Relaxed structures from a DFT study of the gas-phase ligand exchange TaF5 + Al(CH3)2Cl → TaClF4 + Al(CH3)2F

They can include metastable forms and fragments. Learned potentials proposed many of the starting structures.

The products' complex (1 Al, 2 C, 1 Cl, 5 F, 6 H and 1 Ta atoms, singlet), relaxed in ωB97X-D3(BJ):
16
pbc="F F F"
Ta -1.552 0.397 -1.634
F -1.66 -0.382 -3.3
F 0.137 -0.72 -1.157
F -0.946 0.9 0.273
F -2.453 -1 -0.773
F -0.288 1.672 -2.165
Al 0.557 -0.161 0.555
C 2.121 0.974 0.477
H 3.046 0.384 0.361
H 2.234 1.569 1.399
H 2.066 1.678 -0.369
C 0.087 -1.562 1.801
H 0.029 -1.182 2.836
H -0.891 -2.009 1.556
H 0.833 -2.375 1.8
Cl -3.32 1.817 -1.66

An intermediate (1 Al, 2 C, 1 Cl, 5 F, 6 H and 1 Ta atoms, singlet), relaxed in ωB97X-D3(BJ):
16
pbc="F F F"
Ta -1.053 0.054 -2.148
F 0.544 -0.518 -0.973
F -0.118 1.672 -2.281
F -0.271 -0.662 -3.662
F -2.619 0.707 -2.869
F -1.785 -1.583 -1.604
Al 0.353 -0.011 0.788
C 1.537 1.483 1.109
H 2.585 1.157 1.226
H 1.502 2.204 0.276
H 1.261 2.025 2.029
C -0.001 -1.601 1.829
H -0.723 -2.259 1.32
H -0.421 -1.349 2.818
H 0.918 -2.185 2.006
Cl -1.709 0.866 0.136

The reactants' complex (1 Al, 2 C, 1 Cl, 5 F, 6 H and 1 Ta atoms, singlet), relaxed in ωB97X-D3(BJ):
16
pbc="F F F"
Ta 0.858 -0.093 -1.763
F 0.347 -1.128 -3.214
F -0.638 1.029 -1.912
F 2.09 -1.361 -1.148
F 1.348 1.011 -0.068
F 2.071 1.039 -2.59
Al 0.345 0.17 1.161
C -0.554 -1.16 -0.201
H -0.482 -1.894 -1.029
H -0.421 -1.852 0.654
H -1.59 -0.793 -0.206
C -1.044 1.306 1.865
H -1.576 1.837 1.059
H -1.787 0.725 2.435
H -0.629 2.062 2.552
Cl 1.663 -0.9 2.403
